Relaxed structures from a DFT study of an O vacancy holding one H in amorphous In-Ga-Zn oxide (In:Ga:Zn = 5:1:6)

They can include metastable forms and reference structures, such as a clean host or a free molecule. Learned potentials proposed many of the starting structures, and made any amorphous part.

A periodic cell (Ga6HIn30O89Zn36, charge +1), relaxed in r2SCAN:
162
Lattice="12.7801 0 0 0 12.7801 0 0 0 12.7801" pbc="T T T"
Zn 1.944 5.949 0.209
Zn 8.204 7.002 0.183
O 2.173 10.315 0.198
Zn 11.777 1.444 0.257
Zn 9.758 3.964 0.336
O 12.124 9.91 0.312
O 7.25 0.017 0.492
O 5.519 9.602 0.632
O 4.147 0.017 0.723
In 11.693 6.244 0.74
Zn 4.412 8.062 0.823
O 10.781 12.622 0.979
In 8.858 1.025 1.237
O 5.392 2.809 1.214
O 0.366 2.304 1.259
Zn 6.862 4.064 1.332
In 5.674 11.634 1.386
O 8.521 3.015 1.742
O 0.805 5.5 1.704
O 8.021 7.869 1.849
In 8.572 9.824 1.785
O 10.851 4.583 1.972
Zn 2.45 10.126 2.181
O 11.219 7.493 2.348
O 1.283 8.568 2.25
In 12.102 9.361 2.362
Zn 1.137 1.204 2.75
Zn 12.611 3.978 2.695
O 4.281 7.687 2.733
Ga 5.063 2.052 2.834
O 10.266 10.352 2.821
O 4.17 10.686 2.784
O 7.015 10.715 2.846
O 6.612 5.202 2.869
O 1.834 11.981 3.039
Zn 10.694 12.286 3.057
O 5.688 0.336 3.222
O 3.212 1.682 3.206
O 9.005 0.444 3.284
Zn 7.799 6.675 3.252
In 9.386 3.9 3.417
In 1.554 6.674 3.359
In 5.562 9.218 3.374
O 3.049 5.174 3.515
O 12.33 0.268 3.635
In 4.957 6.004 3.798
In 3.747 12.409 3.912
O 0.733 2.826 3.993
Ga 11.039 6.676 3.975
Zn 7.363 12.31 4.045
H 5.275 3.017 4.12
O 9.351 5.9 4.211
O 12.469 5.557 4.286
O 12.391 10.14 4.3
In 2.685 3.387 4.422
O 6.586 7.613 4.501
Ga 0.664 11.649 4.486
O 7.904 3.001 4.622
O 10.76 3.01 4.769
Zn 10.438 9.806 4.85
Zn 12.303 1.566 5.142
O 1.845 7.563 5.219
O 8.54 10.292 5.212
In 9.221 1.559 5.34
O 11.102 7.983 5.258
O 5.121 9.791 5.365
O 1.932 10.387 5.546
Zn 0.473 8.924 5.644
O 5.013 5.139 5.717
Zn 3.331 8.978 5.72
O 7.697 0.084 5.927
In 6.503 3.714 5.888
O 10.453 12.72 5.853
In 7.155 8.959 6
O 3.915 12.511 5.96
In 12.014 4.474 6.08
Zn 8.875 6.126 6.092
O 0.52 12.615 6.086
O 3.051 2.698 6.259
Ga 9.138 11.526 6.462
O 12.407 2.542 6.895
O 10.769 10.246 6.905
Zn 5.117 11.177 6.892
O 1.135 4.824 7.024
O 7.573 5.083 7.027
O 10.508 5.548 7.116
O 3.779 7.611 7.114
O 8.651 7.832 7.07
Zn 5.255 6.204 7.221
In 2.114 11.737 7.203
Zn 11.795 11.921 7.157
In 4.282 1.385 7.28
O 9.117 2.245 7.439
In 1.872 6.715 7.365
In 10.796 8.075 7.374
O 0.259 8.214 7.526
O 6.052 2.507 7.567
O 6.34 9.777 7.713
In 1.58 2.82 7.757
In 7.505 0.909 8.034
O 3.544 10.391 8.038
Zn 11.002 1.985 8.138
O 2.448 0.781 8.226
O 8.636 11.761 8.218
O 5.596 12.683 8.197
In 9.011 4.265 8.327
Zn 4.808 8.748 8.386
O 11.416 0.225 8.772
O 5.89 6.939 8.83
Zn 7.769 7.518 8.82
O 0.815 11.167 8.912
O 3.502 3.001 9.115
Zn 12.669 9.459 9.107
Zn 7.338 10.654 9.09
O 10.595 3.345 9.55
O 2.69 6.326 9.5
O 10.985 8.406 9.517
O 12.507 5.825 9.641
O 0.691 2.237 9.743
Zn 5.599 3.024 9.666
O 8.804 6.018 9.661
Zn 9.861 12.291 9.678
Zn 0.235 0.1 9.854
O 7.64 3.502 9.908
O 8.017 9.043 9.995
In 2.766 10.197 9.972
Zn 4.921 12.451 10.02
O 8.43 0.79 10.074
Zn 2.658 1.482 10.103
Zn 3.078 4.486 10.236
In 10.693 6.396 10.442
O 4.508 8.988 10.37
In 12.476 3.919 10.484
Zn 1.093 6.921 10.451
In 4.537 6.878 10.645
O 1.2 8.962 10.582
O 3.115 12.122 10.619
Zn 9.192 2.46 10.68
O 5.078 4.762 10.67
O 6.376 11.31 10.667
O 5.532 1.411 10.846
In 7.143 5.289 10.893
O 10.701 11.107 10.935
In 9.767 9.256 11.145
Zn 7.139 0.226 11.39
O 1.629 4.479 11.615
In 6.489 9.38 11.573
O 6.521 7.195 11.745
O 0.208 12.726 11.916
O 2.727 1.692 12.032
O 11.215 4.845 11.964
O 10.065 7.402 12.205
O 10.037 2.093 12.413
O 0.451 7.258 12.377
O 3.453 6.943 12.47
Ga 0.92 9.054 12.473
Ga 11.593 11.566 12.46
Zn 4.691 1.692 12.585
O 8.388 9.929 12.556
In 2.358 12.39 12.562
Zn 1.571 2.974 12.767
O 8.051 5.014 12.773

A periodic cell (Ga6HIn30O89Zn36, charge +1), relaxed in HSE06:
162
Lattice="12.7801 0 0 0 12.7801 0 0 0 12.7801" pbc="T T T"
Zn 1.97 5.949 0.218
Zn 8.221 7.001 0.169
O 2.155 10.324 0.222
Zn 11.762 1.436 0.263
Zn 9.764 3.974 0.349
O 12.132 9.917 0.329
O 7.25 0.015 0.493
O 5.524 9.609 0.602
In 11.726 6.234 0.744
O 4.152 12.766 0.703
Zn 4.468 8.034 0.832
O 10.765 12.622 0.963
In 8.84 1.039 1.236
O 0.366 2.291 1.245
O 5.4 2.798 1.208
Zn 6.866 4.066 1.339
In 5.674 11.617 1.381
O 0.82 5.505 1.717
O 8.526 3.022 1.763
O 8.094 7.845 1.847
In 8.559 9.808 1.782
O 10.86 4.583 1.977
Zn 2.442 10.13 2.199
O 1.281 8.566 2.307
O 11.258 7.47 2.355
In 12.1 9.344 2.365
Zn 1.121 1.194 2.75
Zn 12.62 3.974 2.689
O 4.329 7.686 2.74
Ga 5.07 2.052 2.829
O 6.59 5.23 2.846
O 10.26 10.336 2.801
O 4.174 10.689 2.79
O 7.007 10.698 2.839
Zn 10.685 12.279 3.03
O 1.839 11.986 3.069
O 5.682 0.334 3.215
O 3.223 1.683 3.201
O 9.004 0.451 3.269
Zn 7.787 6.682 3.261
In 9.402 3.896 3.426
In 1.528 6.665 3.387
In 5.548 9.232 3.416
O 12.323 0.25 3.63
O 3.034 5.181 3.555
In 4.947 5.989 3.789
In 3.75 12.417 3.901
O 0.742 2.817 3.983
Ga 11.03 6.668 3.98
Zn 7.367 12.326 4.023
H 5.279 3.03 4.106
O 9.348 5.889 4.211
O 12.456 5.553 4.307
O 12.38 10.139 4.29
In 2.688 3.368 4.41
O 6.607 7.648 4.509
Ga 0.654 11.644 4.492
O 7.915 3.023 4.641
O 10.758 2.996 4.766
Zn 10.428 9.807 4.836
Zn 12.297 1.562 5.132
O 1.819 7.553 5.236
O 8.538 10.3 5.224
O 11.072 7.978 5.264
In 9.214 1.573 5.35
O 5.101 9.78 5.385
Zn 0.459 8.925 5.644
O 1.904 10.386 5.571
O 5.056 5.149 5.7
Zn 3.304 8.988 5.755
O 7.702 0.098 5.916
In 6.528 3.728 5.915
O 3.902 12.519 5.944
O 10.443 12.742 5.854
In 7.174 8.962 6.008
In 12.015 4.465 6.09
Zn 8.905 6.115 6.11
O 0.519 12.617 6.082
O 3.054 2.717 6.257
Ga 9.13 11.55 6.451
O 12.42 2.544 6.89
O 10.768 10.268 6.894
Zn 5.107 11.178 6.888
O 7.596 5.078 7.047
O 1.116 4.83 7.056
O 10.504 5.48 7.123
O 3.739 7.602 7.131
O 8.661 7.832 7.077
Zn 5.212 6.218 7.214
In 2.109 11.752 7.2
Zn 11.788 11.946 7.151
In 4.28 1.387 7.255
O 9.113 2.238 7.449
In 1.839 6.718 7.368
In 10.776 8.143 7.374
O 0.236 8.211 7.528
O 6.046 2.496 7.551
O 6.341 9.771 7.698
In 1.586 2.829 7.752
In 7.502 0.908 8.028
O 3.53 10.389 8.019
Zn 11.014 1.996 8.141
O 2.461 0.793 8.214
O 8.629 11.767 8.206
O 5.594 12.693 8.177
In 9.019 4.255 8.339
Zn 4.812 8.743 8.379
O 11.413 0.231 8.779
O 5.879 6.95 8.815
Zn 7.766 7.501 8.826
O 0.816 11.167 8.894
O 3.493 3.023 9.112
Zn 12.675 9.454 9.105
Zn 7.338 10.648 9.074
O 2.689 6.34 9.513
O 10.971 8.416 9.507
O 10.601 3.344 9.561
O 0.692 2.27 9.735
Zn 5.597 3.026 9.669
O 12.5 5.846 9.668
O 8.809 6.01 9.674
Zn 9.855 12.29 9.67
Zn 0.223 0.078 9.861
O 7.642 3.508 9.909
In 2.77 10.185 9.944
O 8.016 9.044 9.989
Zn 4.923 12.449 10.002
O 8.422 0.785 10.069
Zn 2.653 1.511 10.091
Zn 3.08 4.506 10.238
In 10.689 6.407 10.443
O 4.497 8.981 10.356
In 12.477 3.942 10.477
Zn 1.102 6.927 10.473
In 4.549 6.882 10.642
O 1.202 8.981 10.586
O 3.114 12.094 10.597
Zn 9.191 2.451 10.676
O 5.093 4.777 10.657
O 6.374 11.301 10.651
O 5.525 1.403 10.837
In 7.149 5.281 10.898
O 10.68 11.1 10.947
In 9.752 9.255 11.139
Zn 7.13 0.21 11.385
O 1.63 4.473 11.629
In 6.494 9.382 11.561
O 6.535 7.199 11.726
O 0.205 12.707 11.91
O 2.727 1.661 12.024
O 11.23 4.86 11.97
O 10.084 7.416 12.187
O 10.019 2.103 12.428
O 0.482 7.273 12.4
O 3.501 6.914 12.48
Ga 0.916 9.074 12.468
Ga 11.586 11.559 12.46
In 2.378 12.366 12.529
Zn 4.696 1.669 12.587
O 8.384 9.906 12.559
Zn 1.585 2.951 12.758
O 8.053 5.01 12.764

A periodic cell (Ga6In30O90Zn36), relaxed in r2SCAN:
162
Lattice="12.7801 0 0 0 12.7801 0 0 0 12.7801" pbc="T T T"
Zn 11.772 1.443 0.235
Zn 1.936 5.953 0.223
Zn 8.198 6.966 0.161
O 2.165 10.306 0.18
Zn 9.766 3.947 0.324
O 12.112 9.909 0.309
O 7.247 0.011 0.469
O 5.538 9.572 0.62
In 11.681 6.239 0.736
O 4.182 12.756 0.661
Zn 4.465 8.004 0.834
O 10.778 12.622 0.97
In 8.857 1.013 1.217
O 0.347 2.301 1.246
O 5.411 2.778 1.155
Zn 6.873 4.035 1.285
In 5.69 11.601 1.377
O 8.532 3.003 1.719
O 0.765 5.498 1.684
O 8.107 7.866 1.803
In 8.585 9.832 1.766
O 10.852 4.575 1.965
O 1.277 8.547 2.249
Zn 2.455 10.091 2.167
O 11.226 7.497 2.346
In 12.106 9.365 2.365
Zn 1.156 1.209 2.731
Zn 12.628 3.971 2.711
O 6.66 5.266 2.737
O 4.349 7.612 2.727
Ga 5.042 2.006 2.764
O 10.274 10.367 2.812
O 4.186 10.64 2.763
O 7.022 10.696 2.839
O 1.824 11.886 3.02
O 3.172 1.555 3.075
Zn 10.708 12.302 3.057
O 5.694 0.31 3.2
Zn 7.81 6.715 3.231
O 9.009 0.445 3.268
In 9.382 3.912 3.402
In 1.517 6.658 3.371
In 5.572 9.172 3.39
O 2.955 5.159 3.45
O 12.357 0.274 3.618
In 4.918 5.794 3.684
In 3.743 12.368 3.877
O 0.8 2.83 3.983
Ga 11.027 6.685 3.973
Zn 7.374 12.302 4.031
O 5.018 3.205 4.151
O 9.348 5.91 4.199
O 12.456 5.567 4.288
O 12.386 10.142 4.304
In 2.833 3.309 4.368
O 6.699 7.688 4.487
Ga 0.67 11.643 4.482
O 7.94 3.055 4.642
O 10.79 3.016 4.739
Zn 10.438 9.823 4.851
Zn 12.349 1.601 5.114
O 1.832 7.56 5.228
O 11.099 7.997 5.249
O 8.55 10.334 5.203
In 9.223 1.588 5.327
O 5.099 9.787 5.366
O 1.918 10.375 5.575
O 5.007 5.337 5.716
Zn 0.459 8.922 5.652
Zn 3.318 8.961 5.712
In 6.358 3.721 5.771
O 10.455 12.74 5.833
O 7.698 0.107 5.91
O 3.89 12.511 5.928
In 7.178 8.993 6.002
In 12.003 4.483 6.082
Zn 8.81 6.115 6.066
O 0.522 12.621 6.075
O 2.97 2.69 6.278
Ga 9.14 11.562 6.454
O 12.391 2.546 6.892
O 10.767 10.256 6.906
Zn 5.106 11.188 6.865
O 7.522 5.045 6.975
O 1.077 4.848 7.095
O 10.476 5.559 7.091
O 8.648 7.831 7.066
Zn 11.79 11.937 7.14
In 4.255 1.396 7.236
Zn 5.279 6.308 7.223
O 3.728 7.683 7.18
In 2.108 11.743 7.206
O 9.119 2.235 7.434
In 1.863 6.722 7.374
In 10.783 8.058 7.363
O 6.015 2.528 7.533
O 0.233 8.211 7.529
O 6.343 9.8 7.705
In 1.551 2.831 7.773
In 7.478 0.938 8.006
Zn 10.993 1.992 8.136
O 3.565 10.461 8.082
O 2.442 0.777 8.237
O 8.629 11.785 8.206
O 5.585 12.696 8.159
In 8.964 4.259 8.276
Zn 4.798 8.806 8.408
O 11.41 0.229 8.765
O 5.892 6.987 8.848
Zn 7.774 7.54 8.816
O 0.804 11.166 8.911
O 3.466 3.014 9.125
Zn 12.642 9.465 9.095
Zn 7.339 10.679 9.081
O 10.574 3.369 9.53
O 2.674 6.334 9.518
O 10.963 8.403 9.508
Zn 5.569 3.033 9.607
O 12.486 5.829 9.643
O 8.782 6.015 9.631
Zn 9.849 12.307 9.672
Zn 0.231 0.102 9.848
O 0.669 2.23 9.755
O 7.616 3.498 9.87
O 8.015 9.063 9.989
In 2.738 10.207 9.987
Zn 4.894 12.44 9.971
O 8.411 0.798 10.06
Zn 2.654 1.48 10.106
Zn 3.059 4.497 10.242
In 10.666 6.385 10.425
O 4.486 9.001 10.389
In 12.458 3.921 10.478
Zn 1.071 6.921 10.454
O 5.066 4.772 10.639
In 4.521 6.889 10.639
O 1.173 8.964 10.574
O 6.353 11.314 10.647
O 3.096 12.133 10.622
Zn 9.175 2.473 10.653
O 5.51 1.409 10.79
In 7.124 5.286 10.857
O 10.704 11.112 10.918
In 9.766 9.26 11.141
Zn 7.109 0.233 11.368
O 1.609 4.484 11.616
In 6.491 9.384 11.561
O 6.517 7.192 11.736
O 0.205 12.72 11.913
O 2.716 1.69 12.043
O 11.201 4.843 11.955
O 10.06 7.4 12.185
O 10.035 2.08 12.378
O 0.445 7.259 12.374
Zn 4.692 1.669 12.539
O 3.46 6.92 12.478
Ga 0.905 9.053 12.465
O 8.394 9.974 12.537
Ga 11.587 11.565 12.451
In 2.354 12.387 12.571
O 8.06 4.986 12.715
Zn 1.559 2.98 12.766

A periodic cell (Ga6HIn30O89Zn36, net moment 1 μB), relaxed in r2SCAN:
162
Lattice="12.7801 0 0 0 12.7801 0 0 0 12.7801" pbc="T T T"
O 8.036 5.013 0.001
Zn 1.882 5.958 0.099
O 2.147 10.369 0.107
Zn 1.766 3.055 0.191
Zn 8.206 7.003 0.153
Zn 11.817 1.465 0.307
Zn 9.756 3.992 0.345
O 12.071 9.922 0.285
O 7.292 0.016 0.475
O 4.123 0.015 0.69
In 11.673 6.314 0.728
O 5.532 9.587 0.706
Zn 4.364 8.108 0.791
O 5.127 3.166 1.006
O 10.785 12.637 0.999
In 8.875 1.045 1.252
O 0.334 2.418 1.306
Zn 6.829 4.023 1.365
In 5.695 11.719 1.451
O 8.504 3.038 1.752
O 0.892 5.677 1.768
O 8.067 7.848 1.825
In 8.577 9.82 1.804
O 10.855 4.648 1.958
Ga 3.666 3.331 2.074
O 1.286 8.781 2.091
Zn 2.438 10.376 2.109
O 11.224 7.558 2.344
In 12.064 9.444 2.357
Zn 12.654 4.144 2.734
Zn 1.114 1.395 2.848
O 4.085 7.63 2.758
O 4.149 10.772 2.804
O 6.605 5.172 2.896
O 10.244 10.397 2.863
O 7.049 10.681 2.903
O 5.755 0.355 3.082
In 1.894 6.994 3.091
O 1.9 12.146 3.093
Zn 10.716 12.309 3.104
O 3.066 1.991 3.181
O 3.317 4.852 3.242
Zn 7.822 6.645 3.199
O 9.034 0.503 3.31
In 5.481 9.274 3.335
In 9.436 3.921 3.415
O 12.349 0.329 3.67
In 3.861 0.011 3.754
In 5.025 6.044 3.862
Ga 11.048 6.731 3.967
Zn 7.286 12.494 3.954
O 0.689 3.011 4.125
O 9.353 5.941 4.208
O 12.376 5.542 4.294
O 12.421 10.209 4.279
O 6.542 7.609 4.396
Ga 0.735 11.696 4.505
O 8.028 3.143 4.724
O 10.788 2.962 4.778
In 2.475 3.817 4.869
Zn 10.577 9.886 5.033
O 1.929 7.561 5.069
Zn 12.382 1.605 5.188
H 5.317 2.182 5.249
In 9.251 1.584 5.346
O 11.189 8.006 5.274
O 5.149 9.709 5.364
O 8.678 10.168 5.386
O 1.866 10.35 5.616
O 4.841 5.069 5.713
Zn 0.451 8.885 5.69
Zn 3.322 9.003 5.724
O 3.921 12.444 5.843
O 10.38 12.573 5.832
O 7.614 0.178 5.883
In 6.363 3.524 5.852
In 12.014 4.441 6.016
In 7.159 8.875 5.973
Zn 8.784 5.99 6.066
O 0.522 12.667 6.11
O 2.875 2.416 6.206
Ga 8.874 11.658 6.391
O 1.39 4.752 6.642
Zn 5.115 11.129 6.818
O 12.406 2.598 6.973
O 7.419 4.997 6.987
O 3.861 7.566 7.045
O 8.639 7.717 7.035
In 4.398 1.329 7.078
O 10.486 5.509 7.093
O 11.332 10.008 7.127
Zn 11.763 11.913 7.135
Zn 5.343 6.098 7.228
In 2.153 11.766 7.189
In 1.993 6.646 7.31
In 10.848 7.818 7.375
O 9.123 2.216 7.465
O 0.366 7.982 7.527
O 6.368 9.732 7.681
O 6.024 2.514 7.806
In 1.601 2.697 7.809
O 3.556 10.345 7.999
In 7.484 0.959 8.146
O 5.646 12.608 8.131
O 2.643 0.738 8.249
Zn 11.013 2.01 8.213
O 8.618 11.762 8.195
In 8.913 4.223 8.335
Zn 4.815 8.724 8.364
O 11.398 0.215 8.751
O 5.902 6.918 8.83
Zn 7.778 7.526 8.818
Zn 12.581 9.54 8.827
O 0.874 11.207 8.906
O 3.356 3.102 9.112
Zn 7.312 10.641 9.07
O 2.655 6.359 9.475
O 10.972 8.278 9.494
O 10.571 3.366 9.587
O 12.506 5.722 9.588
O 8.77 5.984 9.64
O 0.655 2.149 9.734
Zn 5.512 3.034 9.684
Zn 9.854 12.27 9.655
Zn 0.218 0.083 9.855
In 2.713 10.188 9.931
Zn 4.91 12.43 9.936
O 7.648 3.479 9.97
O 8.017 9.045 9.99
O 8.447 0.777 10.109
Zn 2.709 1.476 10.092
Zn 3.001 4.54 10.268
Zn 0.974 7.021 10.29
In 10.683 6.305 10.421
O 4.492 8.99 10.355
In 12.494 3.855 10.542
O 1.103 8.999 10.524
O 5.045 4.772 10.648
In 4.523 6.89 10.627
O 3.141 12.092 10.598
Zn 9.197 2.463 10.735
O 6.367 11.3 10.657
O 5.497 1.391 10.835
In 7.11 5.274 10.912
O 10.672 11.09 10.918
In 9.79 9.212 11.116
Zn 7.106 0.213 11.387
O 1.568 4.445 11.629
In 6.493 9.389 11.6
O 6.505 7.203 11.74
O 0.16 12.749 11.915
O 2.687 1.701 12.004
O 11.235 4.847 11.982
O 10.067 7.362 12.178
O 0.419 7.276 12.323
O 10.059 2.113 12.449
Ga 0.88 9.088 12.439
Ga 11.549 11.585 12.445
O 3.446 6.944 12.468
In 2.337 12.425 12.498
Zn 4.677 1.677 12.592
O 8.408 9.872 12.559

A periodic cell (Ga6HIn30O89Zn36, net moment 1 μB), relaxed in HSE06:
162
Lattice="12.7801 0 0 0 12.7801 0 0 0 12.7801" pbc="T T T"
O 8.043 5.015 0
Zn 1.909 5.954 0.11
Zn 8.227 7.006 0.146
O 2.131 10.387 0.108
Zn 1.771 3.038 0.189
Zn 11.809 1.45 0.307
O 12.075 9.931 0.291
Zn 9.766 4.001 0.36
O 7.297 0.013 0.485
O 4.133 12.757 0.65
In 11.695 6.315 0.722
O 5.542 9.582 0.689
Zn 4.402 8.081 0.8
O 5.141 3.14 1.023
O 10.768 12.635 0.982
In 8.866 1.056 1.252
O 0.331 2.403 1.296
Zn 6.838 4.022 1.377
In 5.689 11.708 1.452
O 8.52 3.043 1.772
O 0.931 5.699 1.795
O 8.176 7.83 1.828
In 8.557 9.816 1.795
O 10.865 4.659 1.963
Ga 3.693 3.305 2.104
O 1.275 8.809 2.094
Zn 2.422 10.406 2.102
O 11.28 7.536 2.349
In 12.048 9.439 2.351
Zn 12.665 4.159 2.737
Zn 1.109 1.386 2.838
O 4.083 7.623 2.769
O 10.23 10.387 2.838
O 4.145 10.767 2.795
O 6.595 5.213 2.865
O 7.034 10.661 2.893
O 5.734 0.33 3.08
In 1.892 7.05 3.086
O 1.899 12.145 3.114
Zn 10.705 12.304 3.083
O 3.069 1.966 3.197
Zn 7.82 6.661 3.205
O 9.03 0.508 3.298
O 3.359 4.806 3.28
In 9.452 3.917 3.427
In 5.455 9.288 3.364
O 12.341 0.315 3.663
In 3.853 0 3.764
In 5.031 6.04 3.857
Zn 7.286 12.508 3.936
Ga 11.043 6.716 3.964
O 0.684 2.993 4.113
O 9.351 5.929 4.208
O 12.347 5.515 4.312
O 12.405 10.212 4.262
O 6.538 7.643 4.383
Ga 0.717 11.695 4.508
O 8.025 3.145 4.717
O 10.775 2.956 4.798
In 2.447 3.789 4.853
Zn 10.565 9.873 5.026
O 1.906 7.577 5.056
Zn 12.362 1.603 5.178
H 5.341 2.194 5.275
O 11.172 7.996 5.267
In 9.233 1.592 5.355
O 5.124 9.703 5.375
O 8.671 10.176 5.396
O 1.838 10.365 5.63
O 4.927 5.102 5.709
Zn 0.428 8.894 5.689
Zn 3.29 9.014 5.747
O 3.909 12.461 5.844
O 10.366 12.591 5.838
O 7.612 0.186 5.872
In 6.389 3.532 5.883
In 12.009 4.444 6.035
In 7.165 8.879 5.967
Zn 8.812 5.976 6.082
O 0.514 12.674 6.105
O 2.918 2.482 6.242
Ga 8.866 11.672 6.385
O 1.382 4.764 6.634
Zn 5.1 11.133 6.818
O 12.421 2.611 6.973
O 7.479 4.959 7.011
O 8.633 7.716 7.025
In 4.405 1.333 7.075
O 10.513 5.524 7.107
O 3.812 7.562 7.058
O 11.338 10 7.108
Zn 11.755 11.915 7.127
Zn 5.298 6.13 7.233
In 2.142 11.783 7.187
In 1.964 6.643 7.317
In 10.842 7.818 7.365
O 9.12 2.205 7.477
O 0.355 7.972 7.524
O 6.363 9.725 7.661
O 6.028 2.501 7.821
In 1.61 2.708 7.809
O 3.535 10.346 7.981
O 5.646 12.612 8.123
O 2.641 0.753 8.234
In 7.483 0.954 8.153
Zn 11.026 2.013 8.211
O 8.606 11.764 8.187
In 8.918 4.207 8.366
Zn 4.808 8.729 8.355
O 11.391 0.212 8.75
O 5.893 6.936 8.818
Zn 7.781 7.512 8.815
Zn 12.577 9.532 8.81
O 0.87 11.203 8.888
O 3.342 3.115 9.122
Zn 7.305 10.629 9.055
O 2.655 6.364 9.48
O 10.952 8.276 9.474
O 10.577 3.364 9.591
O 12.503 5.736 9.61
Zn 9.848 12.265 9.646
O 0.644 2.175 9.724
Zn 5.524 3.032 9.697
O 8.776 5.977 9.654
Zn 0.206 0.076 9.852
In 2.704 10.177 9.905
Zn 4.912 12.425 9.935
O 7.655 3.485 9.993
O 8.013 9.042 9.983
O 8.439 0.769 10.109
Zn 2.699 1.499 10.085
Zn 3.008 4.556 10.278
Zn 0.987 7.024 10.313
O 4.473 8.984 10.339
In 10.683 6.314 10.418
In 12.499 3.876 10.541
O 1.103 9.01 10.529
O 5.065 4.79 10.636
In 4.536 6.897 10.622
O 6.367 11.286 10.648
O 3.132 12.072 10.564
Zn 9.202 2.448 10.736
O 5.494 1.381 10.838
In 7.12 5.272 10.927
O 10.646 11.081 10.927
In 9.775 9.207 11.103
Zn 7.1 0.194 11.392
O 1.568 4.442 11.638
In 6.499 9.389 11.594
O 6.52 7.208 11.727
O 0.149 12.735 11.902
O 2.681 1.675 11.999
O 11.248 4.861 11.983
O 10.093 7.374 12.16
O 0.446 7.284 12.342
Ga 0.875 9.102 12.441
Ga 11.54 11.579 12.439
O 10.048 2.123 12.463
O 3.484 6.923 12.467
In 2.352 12.41 12.457
Zn 4.674 1.665 12.599
O 8.402 9.847 12.556

A periodic cell (Ga6HIn30O89Zn36, charge -1), relaxed in r2SCAN:
162
Lattice="12.7801 0 0 0 12.7801 0 0 0 12.7801" pbc="T T T"
O 8.039 5.015 0.015
Zn 1.899 5.905 0.121
O 2.134 10.364 0.137
Zn 1.856 3.114 0.243
Zn 8.207 6.998 0.163
Zn 11.812 1.457 0.298
O 12.077 9.908 0.285
Zn 9.757 3.989 0.351
O 7.305 12.765 0.481
O 4.105 0.028 0.702
In 11.682 6.317 0.727
O 5.509 9.604 0.691
Zn 4.342 8.118 0.798
O 10.777 12.622 0.989
O 5.16 3.141 1.051
In 8.871 1.038 1.257
O 0.315 2.416 1.276
Zn 6.825 3.995 1.391
In 5.68 11.726 1.455
O 8.517 3.029 1.76
O 0.843 5.701 1.764
O 8.044 7.858 1.826
In 8.581 9.823 1.802
Ga 3.544 3.421 1.927
O 10.845 4.656 1.961
Zn 2.446 10.372 2.135
O 1.305 8.767 2.154
O 11.194 7.566 2.335
In 12.083 9.429 2.362
Zn 12.659 4.129 2.693
Zn 1.128 1.418 2.812
O 4.115 7.655 2.761
O 4.152 10.795 2.822
O 6.628 5.176 2.91
O 10.253 10.387 2.858
O 7.051 10.675 2.903
O 5.774 0.355 3.085
In 1.912 6.943 3.126
O 1.913 12.193 3.09
Zn 10.723 12.299 3.089
O 3.101 2.085 3.231
Zn 7.83 6.656 3.207
O 9.039 0.487 3.314
O 3.252 4.976 3.279
In 5.478 9.283 3.343
In 9.434 3.925 3.419
O 12.347 0.327 3.657
In 3.868 0.087 3.75
In 5.035 6.041 3.862
Ga 11.055 6.728 3.957
Zn 7.293 12.476 3.96
O 0.664 3.001 4.111
O 9.36 5.943 4.214
O 12.386 5.545 4.281
O 12.423 10.224 4.278
O 6.551 7.611 4.409
Ga 0.74 11.715 4.49
O 8.026 3.129 4.719
O 10.78 2.963 4.78
In 2.508 3.724 4.787
Zn 10.582 9.886 5.029
O 1.924 7.572 5.096
Zn 12.371 1.602 5.173
In 9.252 1.577 5.346
H 5.345 2.149 5.293
O 11.195 8.007 5.263
O 5.154 9.712 5.372
O 8.682 10.168 5.386
O 1.872 10.366 5.598
O 4.891 5.064 5.717
Zn 0.457 8.898 5.681
Zn 3.323 9.012 5.737
O 3.929 12.459 5.842
O 10.385 12.574 5.841
O 7.619 0.166 5.89
In 6.378 3.516 5.865
In 12.034 4.439 6
In 7.166 8.873 5.978
Zn 8.799 5.986 6.073
O 0.522 12.675 6.102
O 2.884 2.422 6.225
Ga 8.885 11.651 6.4
O 1.384 4.74 6.645
Zn 5.118 11.136 6.812
O 12.402 2.59 6.959
O 7.451 4.98 6.999
O 3.869 7.557 7.042
O 8.647 7.715 7.04
In 4.402 1.334 7.096
O 10.505 5.512 7.089
O 11.325 10.008 7.119
Zn 11.775 11.909 7.136
Zn 5.345 6.095 7.231
In 2.159 11.778 7.174
In 1.991 6.64 7.283
In 10.863 7.806 7.368
O 9.125 2.205 7.469
O 0.367 7.987 7.522
O 6.371 9.734 7.682
O 6.032 2.512 7.829
In 1.597 2.729 7.8
O 3.55 10.328 7.967
O 5.646 12.603 8.142
In 7.487 0.952 8.151
Zn 11.025 2.006 8.211
O 8.619 11.754 8.202
O 2.647 0.736 8.256
In 8.924 4.215 8.348
Zn 4.824 8.713 8.356
O 11.393 0.206 8.752
O 5.908 6.911 8.83
Zn 7.784 7.516 8.82
Zn 12.58 9.533 8.824
O 0.871 11.204 8.883
O 3.362 3.104 9.105
Zn 7.303 10.644 9.077
O 2.66 6.361 9.464
O 10.965 8.281 9.489
O 10.569 3.354 9.589
O 12.494 5.724 9.581
O 8.771 5.979 9.65
O 0.638 2.149 9.701
Zn 5.508 3.029 9.703
Zn 9.852 12.269 9.662
Zn 0.221 0.082 9.846
In 2.713 10.172 9.9
O 7.649 3.476 9.984
O 8.007 9.041 9.989
Zn 4.902 12.439 9.952
O 8.439 0.769 10.116
Zn 2.683 1.487 10.084
Zn 2.991 4.539 10.263
Zn 0.985 6.996 10.303
O 4.493 8.983 10.34
In 10.684 6.308 10.425
In 12.492 3.854 10.547
O 1.103 8.996 10.512
In 4.519 6.886 10.631
O 3.147 12.05 10.601
Zn 9.191 2.457 10.742
O 5.043 4.771 10.654
O 6.365 11.301 10.662
O 5.486 1.391 10.859
In 7.11 5.267 10.931
O 10.666 11.079 10.918
In 9.781 9.206 11.111
Zn 7.092 0.22 11.401
O 1.538 4.443 11.587
In 6.485 9.389 11.603
O 6.503 7.201 11.742
O 0.151 12.728 11.896
O 2.647 1.683 11.976
O 11.225 4.85 11.983
O 10.065 7.367 12.18
O 0.436 7.271 12.317
O 10.048 2.105 12.449
Ga 0.887 9.082 12.423
Ga 11.55 11.57 12.443
O 3.43 6.951 12.465
In 2.331 12.42 12.49
Zn 4.64 1.712 12.617
O 8.403 9.864 12.557
